Relaxed structures from a DFT study of the coincidence interface of Si-terminated NiSi2(111) with N-terminated TiN(111)

They can include metastable forms and reference structures, such as a clean host or a free molecule. Learned potentials proposed many of the starting structures, and made any amorphous part.

A slab (N48Ni22Si44Ti36), relaxed in r2SCAN with the first 24 atoms held:
150
Lattice="9.52 3.2978 0 -7.616 6.5957 0 0 0 29.242" pbc="T T F"
Ti 3.173 1.099 22.02
Ti 0.317 1.649 22.02
Ti -2.539 2.199 22.02
Ti 7.933 2.748 22.02
Ti 5.077 3.298 22.02
Ti 2.221 3.847 22.02
Ti -0.635 4.397 22.02
Ti -3.491 4.947 22.02
Ti -6.347 5.496 22.02
Ti 4.125 6.046 22.02
Ti 1.269 6.596 22.02
Ti -1.587 7.145 22.02
N 0 0 23.242
N 4.76 1.649 23.242
N 1.904 2.199 23.242
N -0.952 2.748 23.242
N -3.808 3.298 23.242
N 6.664 3.847 23.242
N 3.808 4.397 23.242
N 0.952 4.947 23.242
N -1.904 5.496 23.242
N -4.76 6.046 23.242
N 2.856 7.145 23.242
N 0 7.695 23.242
Si -1.151 2.481 5.947
Si 2.657 2.464 5.959
Si 6.468 2.477 5.969
Si -3.068 5.775 5.992
Si 0.751 5.783 5.958
Si 4.558 5.785 5.974
Si 2.658 9.072 5.998
Ni 0.747 1.382 6.648
Ni -1.153 4.682 6.637
Ni 2.649 4.666 6.626
Ni 6.465 4.683 6.634
Ni -4.963 4.675 6.713
Ni -3.052 7.968 6.671
Ni 0.753 7.98 6.678
Si -3.043 3.573 7.382
Si 0.743 3.576 7.374
Si 4.562 3.584 7.353
Si 8.363 3.591 7.391
Si -4.971 6.888 7.397
Si -1.144 6.873 7.389
Si 2.645 6.853 7.383
Si 2.646 4.646 8.939
Si -1.143 4.684 8.947
Si 0.736 1.384 8.968
Si -4.97 4.674 9.014
Si 6.469 4.684 8.952
Si -3.047 7.978 8.975
Si 0.758 7.978 8.989
Ni -3.027 3.586 9.724
Ni 0.729 3.574 9.71
Ni 4.574 3.581 9.674
Ni 8.353 3.598 9.738
Ni 2.645 6.813 9.71
Ni -4.978 6.9 9.733
Ni -1.127 6.87 9.735
Si 6.456 2.49 10.546
Si -3.055 5.81 10.486
Si 4.576 5.753 10.512
Si 2.634 9.029 10.519
Si 2.668 2.548 10.562
Si 0.731 5.734 10.608
Si -1.136 2.467 10.66
Si 0.675 3.57 12.126
Si 4.613 3.614 12.132
Si -2.993 3.687 12.089
Si 2.581 6.673 12.11
Si -1.199 6.891 12.147
Si -5.022 7.077 12.128
Si 8.308 3.567 12.199
Ni -3.167 5.958 12.724
Ni 0.678 1.356 12.817
Ni 6.452 2.443 12.784
Ni 2.703 2.724 12.837
Ni 4.672 5.786 12.776
Ni 2.52 8.838 12.768
Ni 0.583 5.711 12.895
Ni -1.33 2.577 13.011
Si -4.945 4.705 13.113
Si -3.062 8.158 13.831
Si 6.505 4.414 13.94
Si -1.466 4.955 13.915
Si 0.47 7.827 13.884
Si 2.231 3.837 14.789
Si 0.236 1.702 14.871
Si -6.323 5.555 14.906
Si 4.217 6.083 14.887
N 4.699 1.629 15.611
N -1.837 5.37 15.614
N 0.117 7.723 15.634
N 0.131 0.085 15.719
N 1.786 2.296 15.716
N 6.63 3.932 15.677
N 3.688 4.516 15.659
N 1.077 4.86 15.739
N 2.994 7.21 15.685
N -0.872 2.647 15.846
N -4.894 6.037 15.825
N 5.595 6.546 15.855
Ti -0.275 6.022 16.746
Ti -3.18 6.56 16.738
Ti -1.276 8.759 16.742
Ti -2.243 3.777 16.794
Ti 3.519 2.722 16.942
Ti 0.604 3.348 17.043
Ti 8.176 4.355 16.958
Ti 5.397 4.88 16.981
Ti 2.501 5.548 17.03
Ti 1.551 8.248 16.979
Ti 1.636 0.618 17.07
Ti -5.035 4.427 17.075
N -1.584 7.127 18.034
N 5.081 3.262 18.146
N -0.662 4.411 18.145
N -3.452 4.946 18.144
N 0.309 1.652 18.236
N 2.235 3.857 18.208
N -6.354 5.517 18.228
N 6.972 5.48 18.174
N 4.119 6.041 18.232
N 1.24 6.609 18.17
N -4.397 7.694 18.168
N 0.297 9.323 18.153
Ti -0.957 2.737 19.437
Ti 6.653 3.804 19.396
Ti 3.808 4.4 19.442
Ti 0.946 4.976 19.426
Ti -1.902 5.495 19.354
Ti -4.739 6.067 19.431
Ti 5.718 6.582 19.432
Ti -0.012 7.688 19.362
Ti -2.847 8.238 19.358
Ti 1.917 2.219 19.456
Ti -7.616 6.595 19.451
Ti 2.851 7.159 19.452
N 1.589 0.555 20.632
N 3.501 2.741 20.619
N 0.627 3.305 20.626
N -2.22 3.855 20.613
N -5.068 4.402 20.628
N 8.239 4.396 20.623
N 5.4 4.939 20.625
N 2.538 5.497 20.631
N -0.326 6.047 20.605
N -3.16 6.593 20.605
N 1.575 8.244 20.622
N -1.271 8.78 20.61

A slab (N48Ni24Si48Ti36), relaxed in r2SCAN with the first 24 atoms held:
156
Lattice="9.52 3.2978 0 -7.616 6.5957 0 0 0 29.242" pbc="T T F"
Ti 1.587 0.55 22.02
Ti -1.269 1.099 22.02
Ti 6.347 2.199 22.02
Ti 3.491 2.748 22.02
Ti 0.635 3.298 22.02
Ti -2.221 3.847 22.02
Ti -5.077 4.397 22.02
Ti 5.395 4.947 22.02
Ti 2.539 5.496 22.02
Ti -0.317 6.046 22.02
Ti -3.173 6.596 22.02
Ti 1.587 8.245 22.02
N 0 0 23.242
N 4.76 1.649 23.242
N 1.904 2.199 23.242
N -0.952 2.748 23.242
N -3.808 3.298 23.242
N 6.664 3.847 23.242
N 3.808 4.397 23.242
N 0.952 4.947 23.242
N -1.904 5.496 23.242
N -4.76 6.046 23.242
N 2.856 7.145 23.242
N 0 7.695 23.242
Si -0.684 1.123 4.89
Si 3.11 1.119 4.946
Si -2.606 4.431 4.899
Si 1.214 4.432 4.91
Si 4.998 4.416 4.883
Si -0.697 7.699 4.903
Si 3.093 7.723 4.932
Ni 6.92 3.313 5.548
Ni -0.693 3.337 5.585
Ni 3.109 3.321 5.64
Ni 1.203 6.618 5.644
Ni 4.995 6.619 5.597
Ni -6.415 6.618 5.661
Ni -2.595 6.616 5.653
Si 6.917 5.516 6.219
Si 1.194 2.233 6.316
Si 5.028 2.23 6.305
Si -4.502 5.511 6.315
Si -0.692 5.517 6.347
Si 3.104 5.516 6.332
Si 1.187 8.818 6.318
Si 6.921 3.312 7.846
Si -0.687 3.345 7.879
Si 3.101 3.323 7.925
Si -6.413 6.611 7.937
Si -2.585 6.623 7.936
Si 1.201 6.615 7.936
Si 4.99 6.618 7.885
Ni 6.919 5.521 8.518
Ni 1.187 2.231 8.681
Ni 5.034 2.241 8.667
Ni -4.492 5.507 8.679
Ni -0.683 5.522 8.745
Ni 3.096 5.514 8.716
Ni 1.179 8.814 8.69
Si -0.719 1.126 9.414
Si 3.113 1.132 9.381
Si -2.593 4.391 9.443
Si 5.032 4.439 9.433
Si 3.104 7.728 9.436
Si 1.209 4.406 9.536
Si -0.708 7.726 9.519
Si 6.945 5.499 10.777
Si 5.028 2.248 11.032
Si -4.492 5.482 11.048
Si 1.189 2.226 11.057
Si -0.679 5.476 11.138
Si 3.125 5.537 11.109
Si 1.138 8.826 11.083
Ni 3.132 1.12 11.616
Ni -0.722 1.119 11.678
Ni -2.585 4.357 11.716
Ni 5.047 4.461 11.7
Ni 3.083 7.758 11.684
Ni 1.247 4.379 11.85
Ni -0.738 7.703 11.826
Si -2.646 6.572 12.442
Si -6.406 6.666 12.377
Si 3.188 3.284 12.48
Si 1.222 6.629 12.47
Si 4.981 6.668 12.585
Si 6.815 3.239 12.685
Si -0.641 3.354 12.707
Ni 6.97 5.471 12.989
Si 1.5 0.526 14.627
Ni 0.525 3.487 14.593
Ni -1.061 8.78 14.619
Si 3.518 2.832 14.737
Si -3.053 6.515 14.702
Si 4.431 7.414 14.74
Si -1.404 1.25 14.755
Si 1.293 6.602 14.771
N -4.802 5.933 15.179
N 2.03 2.052 15.398
N -2.979 8.161 15.41
N -0.011 0.222 15.474
N 2.872 7.124 15.531
N -0.957 2.699 15.698
N 6.794 3.856 15.714
N 0.991 5.089 15.679
N -2.051 5.595 15.74
N 0.165 7.612 15.715
N 3.787 4.199 15.757
N 5.562 6.661 15.816
Ti -0.705 4.433 16.733
Ti 5.207 3.306 16.895
Ti 2.143 3.875 16.909
Ti 6.894 5.568 16.915
Ti 4.079 5.874 16.914
Ti -1.512 7.19 16.908
Ti 0.396 9.296 16.882
Ti 0.328 1.706 16.993
Ti -3.499 4.923 17.012
Ti 3.126 8.77 16.992
Ti 3.186 1.14 17.068
Ti 1.26 6.562 17.169
N -2.231 3.864 18.141
N -1.253 1.119 18.153
N 3.503 2.729 18.165
N 0.594 3.338 18.152
N 5.403 4.924 18.155
N 2.538 5.45 18.212
N -0.348 6.036 18.175
N -3.169 6.619 18.177
N -6.032 7.138 18.16
N 4.396 7.68 18.177
N 1.607 8.252 18.221
N -1.226 8.794 18.161
Ti 1.887 2.179 19.413
Ti -0.962 2.78 19.398
Ti 6.672 3.844 19.397
Ti 3.806 4.368 19.396
Ti 0.954 4.913 19.434
Ti -1.929 5.51 19.399
Ti -4.778 6.076 19.421
Ti -7.587 6.602 19.41
Ti 5.689 6.593 19.417
Ti 0.015 7.727 19.43
Ti -2.837 8.233 19.436
Ti 2.859 7.138 19.453
N 3.182 1.105 20.618
N 0.31 1.663 20.612
N -2.544 2.204 20.609
N 7.938 2.759 20.626
N 5.093 3.293 20.618
N 2.214 3.838 20.627
N -0.649 4.398 20.624
N -3.496 4.941 20.614
N 4.127 6.032 20.628
N 1.266 6.587 20.637
N -1.583 7.152 20.625
N 3.175 8.791 20.627

A slab (N48Ni24Si48Ti36), relaxed in r2SCAN with the first 24 atoms held:
156
Lattice="9.52 3.2978 0 -7.616 6.5957 0 0 0 29.242" pbc="T T F"
Ti 1.587 0.55 22.02
Ti -1.269 1.099 22.02
Ti 6.347 2.199 22.02
Ti 3.491 2.748 22.02
Ti 0.635 3.298 22.02
Ti -2.221 3.847 22.02
Ti -5.077 4.397 22.02
Ti 5.395 4.947 22.02
Ti 2.539 5.496 22.02
Ti -0.317 6.046 22.02
Ti -3.173 6.596 22.02
Ti 1.587 8.245 22.02
N 0 0 23.242
N 4.76 1.649 23.242
N 1.904 2.199 23.242
N -0.952 2.748 23.242
N -3.808 3.298 23.242
N 6.664 3.847 23.242
N 3.808 4.397 23.242
N 0.952 4.947 23.242
N -1.904 5.496 23.242
N -4.76 6.046 23.242
N 2.856 7.145 23.242
N 0 7.695 23.242
Si -0.516 1.013 4.798
Si -2.441 4.323 4.81
Si 1.379 4.323 4.812
Si 5.167 4.314 4.797
Si -4.332 7.612 4.846
Si -0.531 7.592 4.821
Si 3.265 7.615 4.829
Ni -0.527 3.218 5.484
Ni 3.274 3.22 5.535
Ni 7.087 3.207 5.465
Ni -6.235 6.517 5.548
Ni 1.371 6.506 5.545
Ni 5.161 6.511 5.512
Ni -2.428 6.508 5.568
Si -2.438 2.114 6.14
Si 1.367 2.127 6.223
Si 5.187 2.127 6.209
Si -4.336 5.402 6.233
Si -0.524 5.398 6.245
Si 1.369 8.713 6.201
Si 3.271 5.41 6.25
Si -0.52 3.225 7.78
Si 3.266 3.229 7.827
Si 7.088 3.212 7.757
Si -6.225 6.516 7.83
Si -2.426 6.513 7.85
Si 1.375 6.505 7.837
Si 5.153 6.515 7.804
Ni -2.442 2.12 8.447
Ni 1.377 8.721 8.544
Ni 1.366 2.134 8.593
Ni 5.187 2.147 8.561
Ni -4.327 5.398 8.603
Ni -0.516 5.39 8.627
Ni 3.263 5.413 8.647
Si -0.543 1.025 9.305
Si -4.333 7.622 9.316
Si -0.527 7.622 9.311
Si -2.428 4.291 9.382
Si 5.191 4.334 9.375
Si 3.269 7.626 9.376
Si 1.378 4.303 9.475
Si -2.412 2.099 10.705
Si 5.185 2.145 10.925
Si 1.348 8.735 10.913
Si 1.368 2.128 10.988
Si -0.515 5.333 11.015
Si -4.347 5.366 10.989
Si 3.296 5.433 11.065
Ni -0.55 7.58 11.536
Ni -0.541 1.018 11.553
Ni -4.319 7.606 11.554
Ni 3.238 7.651 11.644
Ni -2.426 4.251 11.673
Ni 5.21 4.335 11.654
Ni 1.402 4.282 11.806
Si -2.462 6.484 12.314
Si 3.354 3.167 12.441
Si -6.247 6.577 12.366
Si 1.336 6.56 12.404
Si 7.073 3.093 12.519
Si 5.146 6.593 12.618
Si -0.484 3.214 12.666
Ni 7.123 5.312 12.921
Ni -0.219 7.847 13.901
Ni 0.575 3.419 14.625
Si -2.144 6.875 14.564
Si 3.57 2.788 14.746
Si 1.374 6.483 14.746
Si -6.1 7.044 14.669
Si 8.08 4.542 14.801
Si 4.447 7.469 14.772
N 2.048 2.028 15.36
N -4.988 5.877 15.423
N -0.048 0.23 15.467
N 2.875 7.05 15.53
N -2.907 8.2 15.496
N -0.968 2.714 15.713
N 3.791 4.187 15.745
N 0.995 5.048 15.695
N -1.964 5.637 15.748
N 0.167 7.618 15.743
N 6.794 3.906 15.809
N 5.572 6.663 15.826
Ti -0.692 4.419 16.734
Ti -2.632 2.298 16.933
Ti 5.223 3.31 16.877
Ti 2.161 3.84 16.911
Ti -3.499 4.993 16.926
Ti 4.077 5.867 16.901
Ti 0.373 9.296 16.893
Ti 0.325 1.706 16.985
Ti -1.519 7.185 17.043
Ti -4.425 7.661 16.995
Ti 3.129 8.75 16.989
Ti 1.247 6.568 17.149
N 3.501 2.709 18.144
N -2.231 3.894 18.135
N -6.036 7.128 18.147
N -1.251 1.129 18.166
N 6.391 2.22 18.19
N 0.6 3.328 18.157
N 5.399 4.931 18.158
N 2.537 5.442 18.204
N -0.333 6.031 18.208
N -3.169 6.606 18.187
N 4.399 7.679 18.163
N 1.588 8.245 18.228
Ti 1.892 2.169 19.403
Ti -0.949 2.774 19.409
Ti 6.668 3.854 19.402
Ti 3.811 4.363 19.398
Ti 0.956 4.907 19.431
Ti -1.927 5.509 19.409
Ti -4.773 6.071 19.407
Ti -7.593 6.592 19.406
Ti 5.684 6.601 19.409
Ti 2.85 7.141 19.449
Ti -2.847 8.234 19.424
Ti 0.015 7.73 19.453
N 3.177 1.101 20.615
N 0.311 1.663 20.609
N -2.544 2.212 20.608
N 7.939 2.762 20.636
N 5.087 3.297 20.62
N 2.218 3.831 20.62
N -0.648 4.397 20.628
N -3.498 4.941 20.613
N 4.126 6.03 20.619
N 1.269 6.586 20.639
N -1.586 7.153 20.634
N 3.175 8.787 20.623

A periodic cell (N48Ni36Si72Ti36), relaxed in r2SCAN with the first 45 atoms held:
192
Lattice="9.52 3.2978 0 -7.616 6.5957 0 -0.0978 -0.2688 24.8727" pbc="T T T"
Si -4.966 4.683 0.434
Si 1.017 1.518 0.646
Si -1.173 4.391 0.636
Si 2.382 4.846 0.635
Si 6.548 4.563 1.077
Si 0.593 7.957 1.073
Si -2.999 8.108 1.076
Ni -3.122 3.54 1.614
Ni -4.897 6.844 1.618
Ni 2.638 6.952 1.617
Ni 0.749 3.582 1.833
Ni 8.437 3.521 1.851
Ni 4.571 3.67 1.855
Ni -1.241 6.851 1.875
Si -1.134 2.449 2.367
Si 2.672 2.514 2.377
Si 6.46 2.485 2.429
Si 0.704 5.78 2.38
Si -3.072 5.697 2.455
Si 4.489 5.834 2.456
Si 2.731 9.105 2.461
Ti 0.23 1.734 23.05
Ti 2.212 3.739 23.035
Ti -0.53 4.455 23.022
Ti 3.134 1.023 23.177
Ti -2.58 2.3 23.172
Ti 7.956 2.834 23.238
Ti 5.018 3.283 23.237
Ti -3.425 4.989 23.152
Ti -6.394 5.539 23.166
Ti 4.136 5.991 23.174
Ti 1.374 6.605 23.181
Ti -1.523 7.114 23.209
N 1.815 2.122 24.213
N -0.968 2.896 24.206
N 1.079 4.915 24.205
N 4.733 1.567 24.271
N 6.617 3.94 24.275
N -1.768 5.422 24.339
N 0.097 7.712 24.271
N 0.018 0.171 24.375
N -3.869 3.402 24.424
N 3.673 4.339 24.371
N -4.79 5.954 24.423
N 2.978 7.175 24.434
Si -3.097 3.569 3.92
Si -4.934 6.853 3.922
Si 2.658 6.921 3.923
Si 0.753 3.587 4.045
Si 4.527 3.631 4.062
Si 8.42 3.586 4.058
Si -1.182 6.835 4.075
Ni 2.666 2.436 4.777
Ni -1.194 2.499 4.767
Ni 6.46 2.489 4.77
Ni -3.085 5.737 4.831
Ni 0.781 5.817 4.783
Ni 4.53 5.825 4.83
Ni 2.7 9.082 4.835
Si 0.737 1.397 5.535
Si -1.14 4.686 5.533
Si 2.646 4.665 5.53
Si 6.443 4.697 5.54
Si -4.965 4.683 5.625
Si -3.054 7.955 5.551
Si 0.766 8 5.555
Si -1.166 2.491 7.097
Si 2.661 2.462 7.105
Si 6.464 2.49 7.112
Si -3.075 5.766 7.138
Si 0.76 5.801 7.109
Si 4.548 5.8 7.136
Si 2.675 9.076 7.143
Ni 0.734 1.396 7.861
Ni -1.14 4.694 7.857
Ni 2.644 4.656 7.85
Ni 6.459 4.691 7.87
Ni -3.047 7.966 7.889
Ni 0.753 8.001 7.896
Ni -4.962 4.681 7.976
Si 4.561 3.583 8.637
Si -3.036 3.586 8.678
Si 0.742 3.58 8.666
Si 8.361 3.603 8.681
Si -4.979 6.9 8.679
Si -1.139 6.883 8.672
Si 2.641 6.855 8.67
Si 0.732 1.394 10.233
Si -1.141 4.694 10.214
Si 2.642 4.652 10.207
Si 6.466 4.695 10.223
Si -3.047 7.986 10.234
Si 0.757 7.993 10.25
Si -4.972 4.681 10.294
Ni 4.57 3.587 10.92
Ni -3.02 3.592 10.982
Ni 0.726 3.582 10.966
Ni 8.352 3.613 10.992
Ni 2.636 6.817 10.959
Ni -4.982 6.916 10.979
Ni -1.126 6.879 10.983
Si -3.058 5.82 11.725
Si 6.456 2.5 11.783
Si 2.665 2.556 11.808
Si 4.572 5.763 11.757
Si 2.633 9.037 11.766
Si -1.131 2.476 11.921
Si 0.73 5.743 11.858
Si 0.671 3.584 13.401
Si 4.616 3.626 13.393
Si -2.991 3.701 13.353
Si 2.576 6.689 13.373
Si -1.195 6.902 13.41
Si -5.02 7.092 13.391
Si 8.31 3.585 13.471
Ni 6.455 2.455 14.012
Ni 4.672 5.797 14.013
Ni -3.165 5.969 13.951
Ni 2.519 8.856 14.008
Ni 0.681 1.374 14.057
Ni 2.706 2.744 14.073
Ni 0.587 5.727 14.129
Ni -1.33 2.59 14.259
Si -4.946 4.717 14.364
Si 4.553 1.567 15.054
Si -1.456 4.956 15.136
Si 0.499 7.846 15.107
Si 6.498 4.434 15.169
Si 2.24 3.85 16.027
Si 0.256 1.701 16.115
Si -6.31 5.556 16.149
Si 4.217 6.102 16.128
N 4.704 1.636 16.83
N -1.827 5.378 16.833
N 1.797 2.305 16.949
N 6.631 3.947 16.904
N 3.693 4.529 16.897
N 2.997 7.22 16.931
N 0.134 7.739 16.856
N 0.143 0.09 16.962
N 1.086 4.871 16.971
N -0.864 2.651 17.072
N -3.925 3.257 17.096
N -4.885 6.043 17.069
Ti -3.169 6.567 17.948
Ti 6.346 2.169 17.982
Ti -2.241 3.79 18.022
Ti -0.27 6.046 17.951
Ti -1.357 1.065 18.185
Ti 3.542 2.713 18.166
Ti 5.402 4.88 18.212
Ti 1.545 8.268 18.213
Ti 1.647 0.622 18.321
Ti 0.603 3.361 18.262
Ti -5.027 4.434 18.331
Ti 2.508 5.558 18.277
N -1.565 7.141 19.269
N 3.248 1.093 19.395
N 0.304 1.66 19.447
N -2.557 2.191 19.4
N 7.907 2.746 19.394
N 5.087 3.26 19.388
N 2.251 3.857 19.419
N -0.651 4.436 19.353
N -3.435 4.957 19.376
N 1.249 6.637 19.397
N -6.354 5.529 19.469
N 4.12 6.047 19.472
Ti 4.772 1.638 20.625
Ti -0.961 2.745 20.634
Ti 0.96 4.992 20.626
Ti -1.903 5.509 20.561
Ti 0.026 7.715 20.636
Ti 0.008 0.005 20.68
Ti 1.932 2.214 20.656
Ti -3.816 3.287 20.667
Ti 6.644 3.832 20.67
Ti 3.823 4.416 20.673
Ti -4.716 6.06 20.662
Ti 2.864 7.189 20.7
N 0.635 3.317 21.807
N 1.583 0.552 21.878
N -1.326 1.117 21.895
N 3.534 2.701 21.891
N -2.218 3.89 21.852
N -5.062 4.414 21.92
N 5.393 4.932 21.928
N 2.566 5.505 21.878
N -0.286 6.1 21.872
N -3.128 6.602 21.904
N 1.574 8.274 21.928
N 6.354 2.198 21.953

A periodic cell (N48Ni36Si72Ti36), relaxed in r2SCAN with the first 45 atoms held:
192
Lattice="9.52 3.2978 0 -7.616 6.5957 0 -0.0978 -0.2688 24.8727" pbc="T T T"
Si -4.966 4.683 0.434
Si 1.017 1.518 0.646
Si -1.173 4.391 0.636
Si 2.382 4.846 0.635
Si 6.548 4.563 1.077
Si 0.593 7.957 1.073
Si -2.999 8.108 1.076
Ni -3.122 3.54 1.614
Ni -4.897 6.844 1.618
Ni 2.638 6.952 1.617
Ni 0.749 3.582 1.833
Ni 8.437 3.521 1.851
Ni 4.571 3.67 1.855
Ni -1.241 6.851 1.875
Si -1.134 2.449 2.367
Si 2.672 2.514 2.377
Si 6.46 2.485 2.429
Si 0.704 5.78 2.38
Si -3.072 5.697 2.455
Si 4.489 5.834 2.456
Si 2.731 9.105 2.461
Ti 0.23 1.734 23.05
Ti 2.212 3.739 23.035
Ti -0.53 4.455 23.022
Ti 3.134 1.023 23.177
Ti -2.58 2.3 23.172
Ti 7.956 2.834 23.238
Ti 5.018 3.283 23.237
Ti -3.425 4.989 23.152
Ti -6.394 5.539 23.166
Ti 4.136 5.991 23.174
Ti 1.374 6.605 23.181
Ti -1.523 7.114 23.209
N 1.815 2.122 24.213
N -0.968 2.896 24.206
N 1.079 4.915 24.205
N 4.733 1.567 24.271
N 6.617 3.94 24.275
N -1.768 5.422 24.339
N 0.097 7.712 24.271
N 0.018 0.171 24.375
N -3.869 3.402 24.424
N 3.673 4.339 24.371
N -4.79 5.954 24.423
N 2.978 7.175 24.434
Si -3.099 3.58 3.919
Si -4.936 6.865 3.921
Si 2.657 6.93 3.922
Si 0.751 3.596 4.044
Si 4.525 3.644 4.061
Si 8.418 3.595 4.058
Si -1.186 6.845 4.074
Ni -1.196 2.51 4.761
Ni 2.664 2.452 4.776
Ni 6.455 2.497 4.768
Ni -3.09 5.749 4.827
Ni 0.777 5.827 4.776
Ni 4.528 5.842 4.827
Ni 2.699 9.093 4.833
Si 0.736 1.41 5.531
Si -1.146 4.698 5.529
Si 2.645 4.681 5.527
Si 6.439 4.709 5.531
Si 0.764 8.01 5.548
Si -4.966 4.699 5.631
Si -3.061 7.967 5.552
Si -1.172 2.511 7.092
Si 2.658 2.486 7.104
Si 6.457 2.502 7.107
Si -3.081 5.786 7.137
Si 0.757 5.818 7.101
Si 4.55 5.825 7.135
Si 2.675 9.097 7.141
Ni 0.732 1.419 7.849
Ni -1.146 4.714 7.845
Ni 2.648 4.686 7.844
Ni 6.454 4.705 7.85
Ni -3.058 7.984 7.889
Ni 0.75 8.016 7.88
Ni -4.96 4.705 7.987
Si 4.562 3.602 8.631
Si -3.032 3.597 8.687
Si 0.738 3.608 8.654
Si 8.358 3.627 8.663
Si -4.993 6.926 8.699
Si -1.148 6.897 8.664
Si 2.641 6.882 8.671
Si 0.704 1.45 10.227
Si -1.157 4.727 10.211
Si 2.65 4.708 10.198
Si 6.456 4.719 10.205
Si -3.079 7.997 10.242
Si 0.745 8.016 10.22
Si -4.963 4.72 10.311
Ni 0.727 3.645 10.939
Ni 4.553 3.618 10.903
Ni -3.021 3.595 10.955
Ni 8.339 3.638 10.959
Ni -1.153 6.919 10.97
Ni 2.629 6.867 10.966
Ni -5.012 6.959 11.001
Si 6.428 2.536 11.745
Si 2.657 2.601 11.794
Si -3.073 5.779 11.8
Si 0.711 5.818 11.816
Si 4.596 5.814 11.782
Si 2.617 9.065 11.755
Si -1.14 2.528 12.123
Si 8.336 3.456 13.333
Si 0.785 3.739 13.297
Si 4.573 3.665 13.326
Ni -2.74 3.877 13.409
Si 2.56 6.775 13.381
Si -1.226 6.999 13.36
Si -5.229 7.186 13.397
Ni 0.314 1.659 14.022
Ni 6.43 2.541 13.989
Ni 4.599 5.796 14.028
Ni -3.24 6.242 13.988
Ni 2.587 8.967 14.028
Ni 2.667 2.794 14.082
Ni 0.543 5.821 14.092
Si -4.815 4.714 14.256
Si -1.475 2.715 15.007
Si 4.535 1.663 15.088
Si -1.543 5.186 15.108
Si 0.489 7.907 15.088
Si 6.355 4.362 15.253
Si 2.266 3.854 16.04
Si 0.441 1.601 16.13
Si -6.247 5.504 16.143
Si 4.238 6.083 16.132
N -0.883 2.633 16.843
N -1.844 5.425 16.846
N 0.142 7.756 16.844
N 4.711 1.669 16.86
N 3.705 4.518 16.927
N 3.02 7.203 16.924
N 0.192 0.055 16.966
N 1.845 2.292 16.976
N 6.605 3.915 16.963
N 1.096 4.863 16.958
N -3.911 3.248 17.104
N -4.856 6.031 17.079
Ti -0.262 6.053 17.949
Ti 6.368 2.169 18.009
Ti -3.158 6.578 17.961
Ti -2.259 3.831 18.058
Ti -1.341 1.063 18.17
Ti 3.554 2.714 18.192
Ti 0.593 3.367 18.227
Ti 5.404 4.889 18.245
Ti 1.559 8.261 18.201
Ti -5.015 4.424 18.341
Ti 2.51 5.551 18.283
Ti 1.662 0.596 18.353
N -0.649 4.435 19.338
N -1.56 7.14 19.281
N 3.255 1.093 19.411
N 0.294 1.667 19.414
N -2.543 2.192 19.396
N 7.913 2.753 19.384
N 5.091 3.261 19.41
N 2.235 3.854 19.41
N -3.43 4.96 19.388
N 1.251 6.639 19.393
N -6.347 5.523 19.476
N 4.121 6.044 19.48
Ti 4.771 1.637 20.646
Ti 1.92 2.213 20.648
Ti -0.958 2.743 20.621
Ti 0.952 4.99 20.615
Ti -1.888 5.507 20.562
Ti 0.032 7.722 20.632
Ti 0.002 0.01 20.669
Ti -3.811 3.283 20.672
Ti 6.645 3.838 20.674
Ti 3.815 4.416 20.683
Ti -4.702 6.053 20.67
Ti 2.865 7.19 20.701
N 0.632 3.318 21.805
N 1.585 0.548 21.876
N -1.323 1.121 21.893
N 3.529 2.7 21.893
N -2.213 3.888 21.852
N -5.061 4.411 21.924
N 5.39 4.93 21.931
N 2.559 5.505 21.878
N -0.282 6.105 21.873
N -3.123 6.599 21.91
N 1.575 8.278 21.93
N 6.358 2.201 21.955
